Relaxed structures from a DFT study of O at the coincidence interface of Ru(0001) with Ti-terminated TiN(111)

They can include metastable forms and reference structures, such as a clean host or a free molecule. Learned potentials proposed many of the starting structures, and made any amorphous part.

A slab (N39ORu96Ti52, net moment 7.6 μB), relaxed in r2SCAN with the first 42 atoms held:
188
Lattice="10.8172 0 0 -5.4086 9.368 0 0 0 33.02" pbc="T T F"
N 9.146 0.509 12.517
N 1.241 1.209 12.483
N 4.123 1.935 12.506
N 7.038 2.648 12.53
N -0.829 3.342 12.506
N 2.091 4.081 12.517
N 4.997 4.837 12.53
N -2.904 5.509 12.53
N 5.836 7.718 12.506
N -2.106 8.404 12.517
N 0.021 6.216 12.559
N 2.923 7.017 12.559
N 0.777 9.129 12.559
Ti 0.005 0.037 13.664
Ti 2.873 0.724 13.664
Ti 5.772 1.468 13.702
Ti 8.705 2.208 13.712
Ti 0.844 2.865 13.664
Ti 3.782 3.613 13.712
Ti 6.649 4.331 13.696
Ti -1.25 5.003 13.702
Ti 1.758 5.74 13.688
Ti 4.608 6.523 13.702
Ti -3.357 7.173 13.712
Ti -0.503 7.863 13.688
Ti 2.466 8.76 13.688
Ru 1.241 1.209 15.93
Ru 3.972 1.2 15.915
Ru 6.758 1.179 15.923
Ru 9.415 1.167 15.922
Ru 2.525 3.518 15.922
Ru 5.323 3.512 15.897
Ru -0.117 3.578 15.915
Ru 8.022 3.593 15.897
Ru 3.865 5.813 15.923
Ru 6.602 5.89 15.897
Ru -1.492 6.002 15.923
Ru 5.276 8.216 15.915
Ru -2.811 8.309 15.922
Ru 1.175 5.907 16.024
Ru 2.613 8.171 16.024
Ru -0.067 8.285 16.024
O 5.401 3.13 5.319
Ti 5.792 1.544 6.434
Ti 3.832 3.586 6.434
Ti 6.579 4.263 6.432
Ti 10.809 0.005 6.504
Ti 2.902 0.723 6.517
Ti 8.736 2.166 6.516
Ti 0.849 2.892 6.505
Ti -1.272 5.041 6.504
Ti 1.674 5.767 6.508
Ti 4.566 6.5 6.517
Ti -3.348 7.19 6.505
Ti -0.425 7.954 6.508
Ti 2.474 8.677 6.51
N 4.569 0.252 7.619
N 7.471 0.976 7.618
N -0.418 1.693 7.611
N 2.501 2.413 7.613
N 8.308 3.846 7.615
N 0.414 4.574 7.611
N 3.327 5.293 7.619
N 6.231 6.003 7.615
N -1.67 6.726 7.611
N 1.237 7.457 7.614
N 4.145 8.179 7.616
N -3.75 8.886 7.611
N 5.4 3.132 7.762
Ti 9.151 0.493 8.827
Ti 1.238 1.2 8.82
Ti 4.139 1.91 8.841
Ti 7.084 2.645 8.84
Ti -0.822 3.369 8.828
Ti 2.091 4.092 8.812
Ti 4.979 4.837 8.841
Ti -2.925 5.518 8.812
Ti -0.004 6.252 8.827
Ti 2.899 6.992 8.835
Ti 5.81 7.702 8.829
Ti -2.098 8.398 8.827
Ti 0.817 9.145 8.821
N 10.809 0.006 10.072
N 2.905 0.723 10.071
N 5.812 1.447 10.085
N 8.727 2.167 10.077
N 0.828 2.893 10.066
N 3.735 3.62 10.079
N 6.652 4.333 10.083
N -1.254 5.046 10.076
N 1.66 5.777 10.085
N 4.569 6.502 10.084
N -3.33 7.204 10.073
N -0.422 7.93 10.085
N 2.48 8.659 10.088
Ti 4.564 0.239 11.336
Ti 7.464 0.965 11.334
Ti -0.431 1.681 11.322
Ti 2.481 2.423 11.324
Ti 5.387 3.138 11.322
Ti 8.316 3.837 11.326
Ti 0.416 4.571 11.332
Ti 3.326 5.304 11.334
Ti 6.252 6.022 11.326
Ti -1.664 6.719 11.33
Ti 4.152 8.18 11.333
Ti -3.741 8.897 11.322
Ti 1.239 7.453 11.359
Ru -0.112 2.003 18.044
Ru 2.602 1.983 18.045
Ru 6.647 4.333 18.031
Ru -4.181 9.011 18.045
Ru 5.325 1.984 18.055
Ru 8.02 2.009 18.055
Ru 1.228 4.332 18.074
Ru 3.949 4.306 18.056
Ru -1.474 4.361 18.056
Ru 2.587 6.647 18.111
Ru -2.843 6.683 18.056
Ru -0.135 6.691 18.111
Ru 5.275 6.653 18.056
Ru -1.46 9.026 18.073
Ru 1.264 9.026 18.11
Ru 3.949 9.008 18.073
Ru 1.239 1.209 20.157
Ru 3.948 1.216 20.169
Ru 6.66 1.222 20.175
Ru 9.358 1.214 20.168
Ru 2.592 3.544 20.168
Ru 5.302 3.548 20.167
Ru -0.121 3.551 20.169
Ru 8 3.558 20.166
Ru -1.483 5.897 20.176
Ru 1.231 5.888 20.196
Ru 3.949 5.876 20.176
Ru 6.641 5.89 20.166
Ru -2.824 8.239 20.168
Ru -0.114 8.245 20.196
Ru 2.601 8.232 20.196
Ru 5.3 8.228 20.169
Ru -0.112 1.992 22.329
Ru 2.589 1.989 22.329
Ru 5.295 1.991 22.333
Ru 8.003 1.993 22.333
Ru -1.467 4.335 22.333
Ru 1.237 4.329 22.33
Ru 3.941 4.329 22.333
Ru 6.646 4.333 22.321
Ru -2.823 6.678 22.333
Ru -0.117 6.675 22.333
Ru 2.591 6.673 22.333
Ru 5.293 6.675 22.333
Ru -4.173 9.02 22.329
Ru -1.47 9.02 22.33
Ru 1.239 9.02 22.333
Ru 3.946 9.019 22.33
Ru 1.238 1.21 24.47
Ru 3.941 1.212 24.47
Ru 6.646 1.212 24.467
Ru 9.352 1.21 24.469
Ru -0.115 3.551 24.47
Ru 2.589 3.552 24.469
Ru 5.295 3.554 24.468
Ru 7.997 3.553 24.468
Ru -1.469 5.894 24.467
Ru 1.237 5.893 24.472
Ru 3.943 5.894 24.467
Ru 6.646 5.893 24.468
Ru -2.819 8.238 24.469
Ru -0.115 8.237 24.472
Ru 2.591 8.237 24.472
Ru 5.295 8.237 24.47
Ru -0.115 1.991 26.514
Ru 2.592 1.993 26.514
Ru 5.296 1.995 26.515
Ru 7.999 1.993 26.515
Ru -1.468 4.333 26.515
Ru 1.237 4.334 26.513
Ru 3.944 4.334 26.515
Ru 6.647 4.334 26.514
Ru -2.818 6.675 26.515
Ru -0.115 6.677 26.513
Ru 2.589 6.674 26.513
Ru 5.297 6.674 26.515
Ru -4.169 9.016 26.514
Ru -1.465 9.019 26.513
Ru 1.241 9.018 26.513
Ru 3.943 9.017 26.513

A slab (N39ORu96Ti52, net moment 8.2 μB), relaxed in r2SCAN with the first 42 atoms held:
188
Lattice="10.8172 0 0 -5.4086 9.368 0 0 0 33.02" pbc="T T F"
N 9.146 0.509 12.517
N 1.241 1.209 12.483
N 4.123 1.935 12.506
N 7.038 2.648 12.53
N -0.829 3.342 12.506
N 2.091 4.081 12.517
N 4.997 4.837 12.53
N -2.904 5.509 12.53
N 5.836 7.718 12.506
N -2.106 8.404 12.517
N 0.021 6.216 12.559
N 2.923 7.017 12.559
N 0.777 9.129 12.559
Ti 0.005 0.037 13.664
Ti 2.873 0.724 13.664
Ti 5.772 1.468 13.702
Ti 8.705 2.208 13.712
Ti 0.844 2.865 13.664
Ti 3.782 3.613 13.712
Ti 6.649 4.331 13.696
Ti -1.25 5.003 13.702
Ti 1.758 5.74 13.688
Ti 4.608 6.523 13.702
Ti -3.357 7.173 13.712
Ti -0.503 7.863 13.688
Ti 2.466 8.76 13.688
Ru 1.241 1.209 15.93
Ru 3.972 1.2 15.915
Ru 6.758 1.179 15.923
Ru 9.415 1.167 15.922
Ru 2.525 3.518 15.922
Ru 5.323 3.512 15.897
Ru -0.117 3.578 15.915
Ru 8.022 3.593 15.897
Ru 3.865 5.813 15.923
Ru 6.602 5.89 15.897
Ru -1.492 6.002 15.923
Ru 5.276 8.216 15.915
Ru -2.811 8.309 15.922
Ru 1.175 5.907 16.024
Ru 2.613 8.171 16.024
Ru -0.067 8.285 16.024
Ti 10.809 0.005 6.503
Ti 2.908 0.729 6.503
Ti 5.818 1.448 6.503
Ti 8.728 2.169 6.502
Ti 0.822 2.892 6.503
Ti 3.737 3.613 6.502
Ti 6.649 4.332 6.5
Ti -1.256 5.054 6.503
Ti 1.656 5.774 6.507
Ti 4.568 6.492 6.503
Ti -3.335 7.213 6.502
Ti -0.422 7.934 6.507
Ti 2.488 8.654 6.507
N 4.569 0.247 7.622
N 7.478 0.968 7.622
N -0.425 1.689 7.617
N 2.49 2.412 7.617
N 5.4 3.132 7.618
N 8.313 3.849 7.618
N 0.41 4.572 7.622
N 3.322 5.296 7.622
N 6.236 6.013 7.618
N -1.669 6.731 7.622
N 1.241 7.454 7.625
N 4.152 8.175 7.622
N -3.75 8.894 7.617
Ti 9.142 0.491 8.828
Ti 1.241 1.209 8.821
Ti 4.154 1.928 8.83
Ti 7.062 2.649 8.828
Ti -0.838 3.372 8.83
Ti 2.078 4.093 8.828
Ti 4.987 4.816 8.828
Ti -2.917 5.53 8.828
Ti -0.003 6.252 8.837
Ti 2.905 6.977 8.836
Ti 5.816 7.695 8.83
Ti -2.088 8.41 8.828
Ti 0.822 9.133 8.837
N 10.809 0.006 10.069
N 2.907 0.728 10.069
N 5.812 1.45 10.081
N 8.722 2.166 10.074
N 0.824 2.892 10.068
N 3.738 3.619 10.074
N 6.649 4.332 10.078
N -1.254 5.047 10.081
N 1.66 5.777 10.089
N 4.573 6.498 10.081
N -3.329 7.209 10.075
N -0.421 7.93 10.089
N 2.484 8.656 10.089
Ti 4.563 0.242 11.334
Ti 7.467 0.97 11.333
Ti -0.428 1.68 11.322
Ti 2.484 2.418 11.323
Ti 5.387 3.138 11.325
Ti 8.314 3.835 11.324
Ti 0.416 4.57 11.335
Ti 3.329 5.304 11.332
Ti 6.246 6.022 11.325
Ti -1.666 6.72 11.333
Ti 4.151 8.183 11.334
Ti -3.742 8.895 11.323
Ti 1.241 7.454 11.361
Ru -0.111 2 18.049
Ru 2.602 1.983 18.042
Ru 6.649 4.332 18.032
Ru -4.181 9.011 18.046
Ru 5.325 1.984 18.056
Ru 8.02 2.009 18.052
Ru 1.232 4.332 18.079
Ru 3.948 4.306 18.058
Ru -1.476 4.361 18.061
Ru 2.587 6.647 18.111
Ru -2.843 6.682 18.057
Ru -0.135 6.691 18.108
Ru 5.275 6.652 18.055
Ru -1.461 9.025 18.073
Ru 1.265 9.026 18.11
Ru 3.949 9.007 18.074
Ru 1.238 1.206 20.159
Ru 3.948 1.216 20.169
Ru 6.66 1.222 20.174
Ru 9.358 1.21 20.17
Ru 2.595 3.545 20.171
Ru 5.302 3.55 20.166
Ru -0.121 3.551 20.156
Ru 7.998 3.559 20.171
Ru -1.487 5.898 20.179
Ru 1.235 5.889 20.198
Ru 3.948 5.875 20.178
Ru 6.642 5.889 20.168
Ru -2.826 8.236 20.167
Ru -0.114 8.246 20.195
Ru 2.603 8.23 20.196
Ru 5.3 8.228 20.171
Ru -0.111 1.992 22.325
Ru 2.59 1.987 22.313
Ru 5.295 1.99 22.327
Ru 8.002 1.991 22.318
Ru -1.466 4.335 22.328
Ru 1.237 4.328 22.326
Ru 3.939 4.328 22.339
Ru 6.648 4.332 22.328
Ru -2.82 6.676 22.339
Ru -0.118 6.676 22.318
Ru 2.59 6.672 22.339
Ru 5.293 6.674 22.338
Ru -4.173 9.021 22.335
Ru -1.47 9.019 22.324
Ru 1.239 9.019 22.326
Ru 3.945 9.02 22.336
Ru -0.116 3.55 24.413
Ru 1.225 1.212 24.484
Ru 3.95 1.205 24.464
Ru 6.638 1.207 24.462
Ru 9.363 1.212 24.482
Ru 2.58 3.561 24.483
Ru 5.294 3.553 24.465
Ru 8.005 3.56 24.481
Ru -1.472 5.882 24.481
Ru 1.242 5.881 24.484
Ru 3.941 5.892 24.467
Ru 6.647 5.892 24.468
Ru -2.82 8.237 24.467
Ru -0.116 8.246 24.466
Ru 2.591 8.235 24.47
Ru 5.295 8.237 24.47
Ru 2.643 1.962 26.5
Ru 5.296 1.994 26.514
Ru 7.945 1.961 26.501
Ru 3.913 4.338 26.522
Ru 6.677 4.336 26.519
Ru -2.808 6.645 26.521
Ru 2.578 6.644 26.52
Ru -0.116 6.737 26.499
Ru 5.295 6.673 26.509
Ru -4.189 9.04 26.521
Ru -1.465 9.017 26.512
Ru 1.24 9.017 26.512
Ru 3.963 9.039 26.519
Ru -0.115 1.887 26.578
Ru -1.557 4.384 26.579
Ru 1.325 4.383 26.575
O -0.114 3.551 27.663
